Relaxed structures from a DFT study of an O vacancy near the interface of amorphous HfO2 on monolayer MoS2

They can include metastable forms and reference structures, such as a clean host or a free molecule. Learned potentials proposed many of the starting structures, and made any amorphous part.

A periodic cell (H8Hf46Mo16O95S32, charge +1, net moment 1 μB), relaxed in r2SCAN+rVV10:
197
Lattice="12.6898 0 0 0 10.9897 0 0 0 19.6023" pbc="T T T"
S 1.391 1.469 1.534
S 4.544 1.475 1.538
S 7.715 1.469 1.509
S 10.914 1.478 1.539
S 6.13 4.207 1.524
S 9.33 4.192 1.523
S 12.503 4.199 1.53
S 10.914 6.939 1.481
S 1.399 6.955 1.52
S 7.716 6.957 1.494
S 2.985 9.725 1.524
S 6.13 9.727 1.538
S 9.325 9.741 1.501
S 12.517 9.718 1.484
S 2.969 4.212 1.563
S 4.533 6.983 1.555
Mo 9.312 6.045 3.045
Mo 7.726 8.792 3.049
Mo 10.923 8.785 3.021
Mo 12.492 0.538 3.078
Mo 2.966 0.555 3.099
Mo 6.14 0.558 3.09
Mo 9.308 0.562 3.07
Mo 1.385 3.293 3.11
Mo 4.561 3.299 3.104
Mo 7.728 3.3 3.069
Mo 10.912 3.304 3.1
Mo 2.972 6.048 3.106
Mo 12.496 6.042 3.069
Mo 6.142 6.05 3.071
Mo 1.395 8.79 3.065
Mo 4.559 8.806 3.099
S 1.358 1.446 4.638
S 7.725 1.477 4.639
S 6.159 4.228 4.634
S 9.308 4.232 4.63
S 1.383 6.967 4.642
S 4.575 6.968 4.647
S 7.737 6.97 4.61
S 10.887 6.966 4.585
S 2.962 9.707 4.65
S 6.164 9.709 4.647
S 9.331 9.679 4.561
S 12.492 9.677 4.598
S 4.558 1.465 4.659
S 10.886 1.453 4.651
S 2.985 4.216 4.674
S 12.489 4.232 4.655
H 9.032 10.087 6.683
H 11.3 7.294 6.964
O 2.484 1.874 7.172
H 9.046 3.355 7.153
H 6.338 5.364 7.384
O 12.162 7.392 7.392
O 11.976 10.64 7.359
O 9.199 10.746 7.368
O 12.159 2.495 7.543
O 6.659 6.266 7.548
O 3.622 6.602 7.511
Hf 10.763 1.161 7.578
O 1.624 4.643 7.644
O 5.344 3.805 7.718
O 4.331 9.656 7.739
O 8.989 2.775 7.932
O 1.921 9.655 8.01
Hf 3.123 0.362 8.206
Hf 3.648 4.741 8.191
O 5.127 1.005 8.261
Hf 1.195 2.754 8.418
O 11.051 4.903 8.38
Hf 12.645 9.175 8.431
O 7.555 8.94 8.454
Hf 6.574 2.538 8.647
Hf 0.125 5.724 8.581
Hf 3.283 8.111 8.67
Hf 5.95 10.138 8.821
O 1.314 7.408 9.098
O 7.469 0.632 9.229
Hf 7.188 7.018 9.241
O 9.101 6.38 9.397
O 10.689 8.806 9.399
Hf 9.081 10.033 9.401
O 10.467 0.684 9.471
O 1.498 1.008 9.458
O 3.088 3.207 9.528
O 7.445 4.351 9.53
Hf 9.583 4.361 9.604
O 5.282 8.026 9.597
O 0.725 4.169 10.038
O 3.6 5.638 10.043
O 12.138 6.479 10.411
O 0.433 9.642 10.37
O 5.901 2.512 10.5
O 11.115 3.165 10.601
O 3.062 8.239 10.839
O 8.418 8.513 10.831
O 5.754 10.549 10.756
Hf 10.176 7.32 10.931
O 8.509 2.633 11.006
O 6.526 6.203 11.074
Hf 0.864 7.821 11.191
Hf 1.005 0.455 11.303
Hf 10.228 1.562 11.33
Hf 2.74 4.031 11.33
O 8.823 10.912 11.307
Hf 7.045 1.047 11.429
O 10.204 5.303 11.394
Hf 4.609 6.8 11.365
Hf 6.79 4.149 11.525
Hf 12.137 4.665 11.666
Hf 4.087 10.021 11.801
O 1.448 5.586 11.943
O 1.721 2.281 12.06
O 4.782 4.46 12.136
O 11.614 8.211 12.111
O 11.947 0.724 12.223
O 2.133 10.308 12.414
O 5.291 8.533 12.457
Hf 8.219 9.282 12.752
O 4.542 0.529 12.959
O 6.766 2.451 13.013
O 8.132 4.67 13.019
O 9.245 7.382 12.98
O 1.467 7.949 13.052
O 3.71 6.605 13.224
O 7.122 10.887 13.189
O 9.747 1.688 13.309
O 12.271 3.574 13.369
O 9.916 9.815 13.516
O 2.718 4.056 13.59
O 12.159 6.147 13.652
Hf 1.738 6.107 14.008
Hf 1.292 2.613 14.136
Hf 11.025 7.945 14.056
Hf 11.104 0.353 14.184
O 5.98 5.972 14.179
Hf 8.478 3.021 14.28
Hf 5.827 0.879 14.421
Hf 4.569 4.509 14.406
Hf 8.026 6.283 14.386
Hf 5.036 7.796 14.36
O 7.179 8.322 14.406
Hf 1.582 9.482 14.387
O 12.225 9.602 14.529
O 1.673 0.56 14.626
O 3.53 9.113 14.824
O 4.716 2.519 15.06
O 9.967 6.185 15.132
Hf 11.523 4.785 15.186
O 12.403 1.757 15.343
O 0.896 4.567 15.312
O 1.331 7.559 15.387
O 7.459 1.784 15.51
O 10.141 3.274 15.456
O 7.782 4.536 15.502
O 3.348 5.763 15.499
O 5.678 10.27 15.63
O 10.111 0.548 15.839
O 9.904 8.731 15.891
O 2.225 2.61 16.085
O 11.958 6.562 16.412
O 5.207 7.786 16.38
O 7.82 6.933 16.473
O 5.253 4.501 16.562
Hf 7.059 8.896 16.61
O 1.606 9.695 16.623
Hf 1.242 0.738 16.701
Hf 3.861 9.526 16.847
Hf 11.184 2.097 17.047
Hf 4.206 2.49 17.053
Hf 10.138 7.123 17.111
O 11.797 4.095 17.159
O 8.04 10.533 17.178
O 3.312 0.545 17.254
Hf 1.194 3.999 17.287
Hf 7.168 5.071 17.323
Hf 0.787 7.743 17.259
O 12.036 0.128 17.395
Hf 3.765 5.995 17.449
Hf 10.221 10.191 17.392
Hf 7.713 1.56 17.483
O 3.02 7.928 17.791
O 5.764 1.58 17.869
O 1.586 5.935 17.855
O 11.571 8.473 17.949
O 0.515 2.221 17.999
O 3.216 4.002 18.038
O 7.801 3.437 18.128
O 5.609 9.462 18.132
O 9.715 1.281 18.207
O 9.135 5.663 18.217
O 8.905 8.509 18.258
O 5.634 6.062 18.509
H 5.801 10.329 18.521
H 9.511 4.885 18.648
H 5.796 6.82 19.083
H 8.764 8.305 19.189

A periodic cell (H8Hf46Mo16O95S32, charge +2), relaxed in r2SCAN+rVV10:
197
Lattice="12.6898 0 0 0 10.9897 0 0 0 19.6023" pbc="T T T"
S 1.34 1.461 1.534
S 7.677 1.453 1.519
S 10.872 1.463 1.547
S 6.085 4.192 1.54
S 9.288 4.177 1.535
S 12.461 4.19 1.54
S 1.359 6.945 1.539
S 7.682 6.936 1.505
S 10.876 6.924 1.497
S 2.941 9.702 1.544
S 6.097 9.707 1.542
S 9.289 9.723 1.514
S 12.477 9.695 1.5
S 4.506 1.467 1.555
S 2.934 4.203 1.576
S 4.499 6.963 1.564
Mo 10.883 8.767 3.04
Mo 2.914 0.548 3.091
Mo 6.107 0.532 3.099
Mo 9.27 0.546 3.08
Mo 12.447 0.521 3.087
Mo 1.344 3.285 3.118
Mo 4.516 3.291 3.128
Mo 7.686 3.283 3.081
Mo 10.872 3.287 3.11
Mo 2.936 6.038 3.123
Mo 6.106 6.036 3.086
Mo 9.276 6.028 3.061
Mo 12.456 6.028 3.086
Mo 1.346 8.774 3.091
Mo 4.536 8.788 3.11
Mo 7.693 8.773 3.058
S 1.305 1.439 4.642
S 7.688 1.458 4.649
S 6.122 4.216 4.649
S 9.269 4.212 4.644
S 10.849 6.947 4.609
S 7.703 6.954 4.623
S 9.291 9.664 4.577
S 12.443 9.665 4.614
S 4.511 1.425 4.671
S 10.845 1.437 4.66
S 2.938 4.207 4.688
S 12.448 4.216 4.667
S 1.341 6.947 4.661
S 4.542 6.955 4.664
S 2.938 9.709 4.656
S 6.141 9.687 4.652
H 9.006 10.142 6.694
Hf 3.454 0.143 7.041
H 9.037 3.301 7.116
H 11.313 7.446 7.055
O 2.514 1.789 7.268
H 6.315 5.327 7.345
O 11.984 10.631 7.327
O 12.174 2.517 7.442
O 12.207 7.488 7.42
O 9.189 10.785 7.388
O 6.707 6.203 7.492
O 4.522 9.379 7.515
Hf 10.807 1.165 7.611
O 1.646 4.607 7.642
O 3.658 6.511 7.559
O 5.323 3.717 7.736
O 5.186 0.819 7.864
O 8.994 2.747 7.916
O 2.095 9.77 7.913
Hf 3.622 4.65 8.249
O 11.059 4.932 8.276
O 7.584 8.906 8.433
Hf 0.086 9.264 8.443
Hf 1.169 2.657 8.481
Hf 0.153 5.713 8.535
Hf 6.631 2.536 8.635
Hf 3.339 8.087 8.616
Hf 5.948 10.058 8.758
O 1.379 7.444 9.048
Hf 7.231 6.959 9.189
O 7.346 0.573 9.277
O 9.149 6.4 9.337
O 10.731 8.844 9.407
Hf 9.091 10.012 9.402
O 10.41 0.675 9.488
O 0.845 1.05 9.542
O 7.493 4.309 9.486
Hf 9.637 4.392 9.521
O 5.34 7.976 9.547
O 3.004 3.164 9.601
O 0.594 4.167 9.948
O 3.645 5.569 10.101
O 5.844 2.506 10.437
O 12.187 6.481 10.373
O 0.513 9.604 10.399
O 11.009 3.149 10.602
O 5.353 10.573 10.61
O 3.166 8.318 10.781
O 8.434 8.474 10.82
Hf 10.224 7.337 10.9
O 8.372 2.54 11.023
O 6.553 6.13 11.021
Hf 0.912 7.795 11.158
Hf 10.108 1.544 11.334
O 10.231 5.325 11.332
Hf 4.677 6.846 11.285
O 8.709 10.881 11.306
Hf 0.897 0.495 11.36
Hf 6.848 0.97 11.424
Hf 2.862 4.001 11.414
Hf 6.845 4.09 11.525
Hf 12.148 4.635 11.617
O 1.474 5.5 11.927
O 1.726 2.279 12.098
O 11.654 8.192 12.101
Hf 4.121 9.968 12.093
O 11.853 0.711 12.241
O 4.847 4.3 12.202
O 2.176 10.332 12.39
O 5.422 8.47 12.475
Hf 8.221 9.238 12.742
O 4.683 0.671 12.878
O 6.797 2.415 13.042
O 8.188 4.641 13.016
O 9.273 7.36 12.979
O 1.531 7.937 13.006
O 3.733 6.569 13.092
O 7.053 10.793 13.168
O 9.723 1.662 13.332
O 12.283 3.583 13.368
O 9.911 9.797 13.513
O 2.761 4.04 13.641
O 12.209 6.154 13.643
Hf 1.781 6.094 13.97
Hf 11.052 7.924 14.041
Hf 1.3 2.615 14.146
O 6.033 5.894 14.135
Hf 11.084 0.329 14.194
Hf 8.512 3.018 14.293
Hf 5.031 7.654 14.343
Hf 4.632 4.43 14.403
Hf 8.065 6.268 14.392
O 7.188 8.283 14.426
Hf 1.604 9.48 14.35
Hf 5.906 0.904 14.46
O 12.252 9.593 14.495
O 1.693 0.565 14.609
O 3.639 9.197 14.604
O 4.732 2.474 15.104
O 10.001 6.171 15.133
Hf 11.567 4.784 15.16
O 12.42 1.749 15.345
O 0.946 4.58 15.315
O 1.434 7.567 15.345
O 3.488 5.86 15.416
O 7.497 1.776 15.542
O 10.178 3.272 15.457
O 7.812 4.53 15.518
O 5.708 10.324 15.686
O 10.118 0.55 15.863
O 9.939 8.728 15.899
O 2.243 2.602 16.103
O 12.016 6.602 16.343
O 5.217 7.803 16.338
O 7.841 6.926 16.485
O 1.676 9.7 16.545
O 5.285 4.485 16.569
Hf 7.085 8.888 16.588
Hf 1.263 0.738 16.687
Hf 3.912 9.551 16.776
Hf 11.208 2.103 17.046
Hf 4.232 2.479 17.093
O 11.824 4.117 17.149
Hf 10.198 7.117 17.107
Hf 0.841 7.754 17.215
O 8.066 10.511 17.209
O 3.341 0.537 17.262
Hf 1.216 4 17.29
Hf 7.204 5.066 17.335
O 12.075 0.112 17.382
Hf 3.804 6.015 17.413
Hf 10.255 10.181 17.405
Hf 7.744 1.544 17.521
O 3.066 7.951 17.744
O 1.632 5.952 17.814
O 5.794 1.589 17.92
O 11.637 8.458 17.946
O 0.523 2.222 17.998
O 3.24 4.023 18.03
O 7.841 3.43 18.142
O 5.615 9.424 18.124
O 9.753 1.271 18.229
O 9.182 5.657 18.212
O 8.984 8.492 18.274
O 5.654 6.1 18.493
H 5.817 10.283 18.524
H 9.566 4.868 18.614
H 5.815 6.91 18.995
H 8.855 8.266 19.201

A periodic cell (H8Hf46Mo16O95S32), relaxed in r2SCAN+rVV10:
197
Lattice="12.6898 0 0 0 10.9897 0 0 0 19.6023" pbc="T T T"
S 12.649 9.825 1.39
S 1.432 1.596 1.541
S 4.615 1.611 1.541
S 7.79 1.575 1.513
S 10.976 1.604 1.549
S 6.213 4.317 1.54
S 9.413 4.28 1.522
S 12.564 4.323 1.545
S 1.465 7.076 1.524
S 7.788 7.065 1.506
S 10.956 7.079 1.517
S 9.395 9.847 1.493
S 3.064 9.855 1.525
S 6.207 9.863 1.529
S 3.055 4.349 1.558
S 4.607 7.114 1.558
Mo 7.768 8.903 3.046
Mo 11.096 8.997 3.011
Mo 12.521 0.558 3.051
Mo 3.034 0.687 3.084
Mo 6.205 0.671 3.092
Mo 9.378 0.673 3.076
Mo 4.628 3.429 3.11
Mo 7.821 3.411 3.083
Mo 10.976 3.425 3.127
Mo 1.473 3.451 3.112
Mo 9.344 6.096 3.062
Mo 3.043 6.171 3.107
Mo 6.208 6.167 3.077
Mo 12.563 6.166 3.074
Mo 1.462 8.925 3.059
Mo 4.65 8.947 3.101
S 9.407 9.773 4.55
S 1.383 1.557 4.579
S 7.797 1.581 4.647
S 6.232 4.343 4.638
S 1.453 7.096 4.631
S 4.644 7.101 4.646
S 7.8 7.087 4.609
S 10.939 7.127 4.553
S 3.038 9.858 4.648
S 4.619 1.59 4.652
S 10.945 1.562 4.698
S 9.38 4.322 4.676
S 3.067 4.351 4.691
S 12.564 4.362 4.662
S 6.243 9.838 4.656
S 12.617 9.78 4.666
H 11.522 7.221 6.671
H 8.937 10.11 6.657
O 2.451 1.899 7.11
H 8.941 3.24 7.127
H 6.347 5.274 7.26
O 12.196 7.302 7.374
O 11.911 10.586 7.404
O 9.122 10.691 7.411
Hf 10.706 1.123 7.543
O 6.603 6.166 7.535
O 3.58 6.542 7.484
O 5.307 3.695 7.722
O 1.6 4.555 7.678
O 4.299 9.517 7.752
Hf 3.082 0.265 7.896
O 12.156 2.356 7.854
O 8.934 2.702 7.942
O 1.871 9.539 7.959
Hf 3.636 4.695 8.149
O 5.017 0.886 8.26
O 11.023 4.813 8.374
Hf 12.591 9.093 8.393
Hf 1.268 2.686 8.506
O 7.504 8.859 8.475
Hf 0.086 5.643 8.57
Hf 6.514 2.455 8.663
Hf 3.223 8.012 8.673
Hf 5.868 10.009 8.868
Hf 7.172 6.916 9.2
O 1.289 7.322 9.152
O 7.319 0.511 9.31
O 9.083 6.304 9.378
O 10.646 8.741 9.407
Hf 9.026 9.961 9.402
O 10.34 0.632 9.459
O 1.832 0.864 9.465
O 7.413 4.257 9.521
O 3.097 3.227 9.557
Hf 9.555 4.286 9.581
O 5.284 7.926 9.569
O 3.568 5.652 10.017
O 0.679 4.096 10.062
O 0.411 9.615 10.331
O 12.09 6.414 10.401
O 5.824 2.452 10.511
O 11.031 3.097 10.638
O 3.115 8.336 10.838
O 8.379 8.428 10.848
O 5.389 10.495 10.757
Hf 10.136 7.255 10.927
O 8.399 2.529 11.022
O 6.522 6.106 11.045
Hf 0.798 7.786 11.184
Hf 0.977 0.425 11.254
Hf 10.119 1.481 11.316
Hf 2.74 4.032 11.347
Hf 4.636 6.791 11.299
O 8.691 10.833 11.329
O 10.159 5.245 11.388
Hf 6.862 0.934 11.454
Hf 6.787 4.064 11.532
Hf 12.094 4.606 11.655
O 1.41 5.558 11.934
O 1.686 2.258 12.038
O 4.77 4.36 12.138
O 11.581 8.163 12.096
O 11.906 0.679 12.168
Hf 4.079 9.895 12.209
O 2.088 10.331 12.392
O 5.429 8.403 12.48
Hf 8.177 9.2 12.767
O 4.588 0.617 12.975
O 8.137 4.599 13.035
O 9.223 7.319 13.002
O 1.452 7.937 13.022
O 6.761 2.377 13.053
O 3.674 6.566 13.113
O 7.02 10.767 13.207
O 9.718 1.626 13.313
O 12.26 3.552 13.379
O 9.885 9.764 13.508
O 2.704 4.026 13.593
O 12.15 6.126 13.642
Hf 1.738 6.087 13.979
Hf 1.277 2.58 14.125
O 5.99 5.853 14.124
Hf 10.996 7.898 14.071
Hf 11.086 0.307 14.156
Hf 8.48 2.973 14.303
Hf 5.005 7.62 14.348
Hf 4.571 4.413 14.388
Hf 8.021 6.22 14.414
Hf 1.56 9.456 14.381
Hf 5.865 0.871 14.498
O 7.151 8.247 14.457
O 3.624 9.193 14.477
O 12.216 9.558 14.494
O 1.673 0.538 14.612
O 4.695 2.466 15.087
Hf 11.532 4.758 15.17
O 9.96 6.131 15.152
O 12.399 1.729 15.322
O 0.913 4.566 15.309
O 10.155 3.235 15.44
O 3.438 5.818 15.419
O 1.421 7.554 15.365
O 7.777 4.484 15.525
O 7.474 1.74 15.564
O 5.645 10.288 15.722
O 10.129 0.495 15.822
O 9.907 8.671 15.884
O 2.209 2.592 16.082
O 11.987 6.593 16.336
O 5.148 7.779 16.332
O 5.247 4.466 16.542
O 7.791 6.872 16.491
O 1.666 9.683 16.541
Hf 7.053 8.832 16.639
Hf 1.242 0.727 16.689
Hf 3.898 9.547 16.82
Hf 11.18 2.068 17.033
Hf 4.197 2.489 17.085
O 11.787 4.095 17.138
Hf 10.168 7.088 17.13
O 8.043 10.477 17.136
Hf 0.809 7.741 17.241
O 3.313 0.528 17.254
Hf 1.18 3.986 17.289
O 12.06 0.083 17.353
Hf 7.179 5.017 17.358
Hf 3.77 6.003 17.424
Hf 10.229 10.16 17.398
Hf 7.696 1.492 17.562
O 3.024 7.937 17.745
O 1.59 5.939 17.801
O 5.746 1.603 17.892
O 11.593 8.447 17.927
O 0.484 2.203 17.969
O 3.194 4.017 18.01
O 7.86 3.379 18.107
O 5.584 9.327 18.148
O 9.733 1.201 18.184
O 9.137 5.633 18.21
O 8.921 8.478 18.248
O 5.614 6.026 18.474
H 9.503 4.929 18.763
H 5.788 9.997 18.818
H 8.791 8.296 19.189
H 5.715 6.591 19.255

A periodic cell (H8Hf46Mo16O95S32), relaxed in r2SCAN+rVV10:
197
Lattice="12.6898 0 0 0 10.9897 0 0 0 19.6023" pbc="T T T"
S 1.386 1.452 1.545
S 4.536 1.456 1.548
S 7.707 1.451 1.517
S 10.909 1.46 1.547
S 6.123 4.192 1.53
S 9.323 4.174 1.527
S 12.501 4.181 1.537
S 1.392 6.939 1.528
S 7.709 6.941 1.5
S 10.908 6.923 1.487
S 2.979 9.709 1.531
S 6.121 9.709 1.544
S 9.32 9.724 1.507
S 12.512 9.7 1.494
S 2.963 4.194 1.572
S 4.525 6.965 1.563
Mo 9.306 6.028 3.049
Mo 10.915 8.767 3.029
Mo 2.96 0.535 3.11
Mo 6.132 0.54 3.099
Mo 9.301 0.543 3.076
Mo 12.487 0.52 3.087
Mo 1.38 3.274 3.121
Mo 4.556 3.283 3.111
Mo 7.72 3.284 3.074
Mo 10.907 3.288 3.105
Mo 2.965 6.03 3.114
Mo 6.135 6.034 3.078
Mo 12.488 6.024 3.075
Mo 1.392 8.775 3.073
Mo 4.55 8.789 3.108
Mo 7.72 8.778 3.053
S 7.719 1.46 4.645
S 6.153 4.212 4.641
S 9.302 4.215 4.633
S 10.88 6.947 4.591
S 7.731 6.955 4.614
S 9.324 9.662 4.57
S 12.486 9.659 4.606
S 1.354 1.429 4.652
S 4.552 1.447 4.67
S 10.879 1.437 4.655
S 2.98 4.199 4.682
S 12.483 4.215 4.662
S 1.375 6.949 4.65
S 4.568 6.95 4.656
S 2.956 9.689 4.661
S 6.156 9.691 4.655
H 8.995 10.111 6.684
H 11.272 7.297 7.002
O 2.509 1.891 7.189
H 9.08 3.367 7.15
H 6.337 5.376 7.415
O 12.148 7.396 7.397
O 11.967 10.632 7.356
O 9.191 10.764 7.366
O 12.167 2.494 7.505
O 3.636 6.609 7.542
Hf 10.768 1.166 7.579
O 1.622 4.652 7.638
O 6.682 6.275 7.555
O 5.345 3.825 7.725
O 4.338 9.654 7.669
O 9.017 2.783 7.926
O 1.907 9.647 7.994
Hf 3.134 0.319 8.217
O 5.132 1.022 8.249
Hf 3.643 4.744 8.197
Hf 1.206 2.738 8.399
O 11.05 4.907 8.372
Hf 12.639 9.176 8.44
O 7.52 8.972 8.462
Hf 0.13 5.722 8.575
Hf 6.569 2.538 8.655
Hf 3.29 8.146 8.682
Hf 5.897 10.179 8.857
O 1.317 7.404 9.089
O 7.472 0.669 9.233
Hf 7.181 7.063 9.242
O 1.432 0.998 9.436
O 9.089 6.38 9.395
O 10.672 8.821 9.394
Hf 9.053 10.055 9.4
O 10.467 0.692 9.469
O 3.077 3.193 9.531
O 7.455 4.325 9.531
Hf 9.583 4.366 9.599
O 5.262 8.004 9.61
O 0.734 4.181 10.039
O 3.598 5.606 10.06
O 12.135 6.48 10.401
O 0.438 9.625 10.382
O 5.9 2.511 10.516
O 11.122 3.172 10.591
O 8.421 8.517 10.821
O 5.974 10.42 10.837
Hf 10.172 7.33 10.918
O 3.05 8.186 10.857
O 8.524 2.643 11.034
O 6.533 6.2 11.066
Hf 0.879 7.8 11.183
Hf 1.038 0.445 11.289
Hf 10.242 1.567 11.33
Hf 2.729 4.029 11.317
O 8.838 10.924 11.31
O 10.204 5.31 11.391
Hf 4.609 6.781 11.374
Hf 7.048 1.055 11.456
Hf 6.8 4.153 11.525
Hf 12.134 4.67 11.656
Hf 4.123 10.021 11.674
O 1.44 5.595 11.946
O 1.717 2.281 12.06
O 4.791 4.473 12.149
O 11.612 8.202 12.106
O 11.967 0.721 12.219
O 5.28 8.513 12.446
O 2.205 10.316 12.4
Hf 8.209 9.302 12.736
O 4.657 0.553 12.826
O 6.767 2.486 13.031
O 8.139 4.688 13.024
O 9.236 7.397 12.975
O 1.461 7.957 13.05
O 3.708 6.595 13.248
O 9.768 1.705 13.313
O 7.211 10.941 13.259
O 12.267 3.584 13.366
O 9.921 9.816 13.501
O 2.709 4.061 13.584
O 12.16 6.157 13.662
Hf 1.731 6.112 14.009
Hf 11.023 7.957 14.04
Hf 1.288 2.619 14.123
Hf 11.108 0.35 14.17
O 5.98 5.989 14.193
Hf 8.478 3.029 14.275
Hf 5.034 7.818 14.347
Hf 5.817 0.892 14.394
Hf 4.563 4.524 14.393
Hf 8.026 6.298 14.381
O 7.177 8.339 14.402
Hf 1.598 9.493 14.364
O 12.236 9.606 14.521
O 1.685 0.568 14.614
O 3.525 9.112 14.845
O 4.7 2.524 15.044
O 9.969 6.202 15.13
Hf 11.52 4.796 15.187
O 12.407 1.755 15.337
O 0.89 4.571 15.311
O 1.331 7.566 15.387
O 7.445 1.809 15.513
O 10.142 3.283 15.462
O 7.795 4.551 15.502
O 3.331 5.746 15.513
O 5.664 10.283 15.613
O 10.115 0.554 15.829
O 9.906 8.745 15.887
O 2.224 2.616 16.079
O 11.959 6.558 16.428
O 5.208 7.798 16.379
O 7.82 6.951 16.472
O 5.258 4.501 16.561
Hf 7.052 8.912 16.592
O 1.605 9.703 16.623
Hf 1.241 0.743 16.692
Hf 3.857 9.532 16.85
Hf 11.184 2.103 17.037
Hf 4.205 2.498 17.042
Hf 10.138 7.137 17.107
O 11.799 4.097 17.161
O 8.035 10.545 17.172
O 3.31 0.554 17.251
Hf 1.195 4.003 17.282
Hf 7.168 5.082 17.316
Hf 0.788 7.75 17.255
O 12.035 0.137 17.394
Hf 3.762 5.997 17.449
Hf 10.219 10.202 17.383
Hf 7.706 1.573 17.475
O 3.018 7.932 17.796
O 5.759 1.588 17.87
O 1.587 5.938 17.858
O 11.573 8.486 17.943
O 0.52 2.224 17.995
O 3.217 4.003 18.039
O 7.793 3.449 18.13
O 5.61 9.483 18.125
O 9.711 1.294 18.197
O 9.138 5.672 18.211
O 8.913 8.524 18.258
O 5.634 6.069 18.508
H 5.801 10.356 18.505
H 9.515 4.893 18.637
H 5.795 6.832 19.076
H 8.777 8.33 19.191
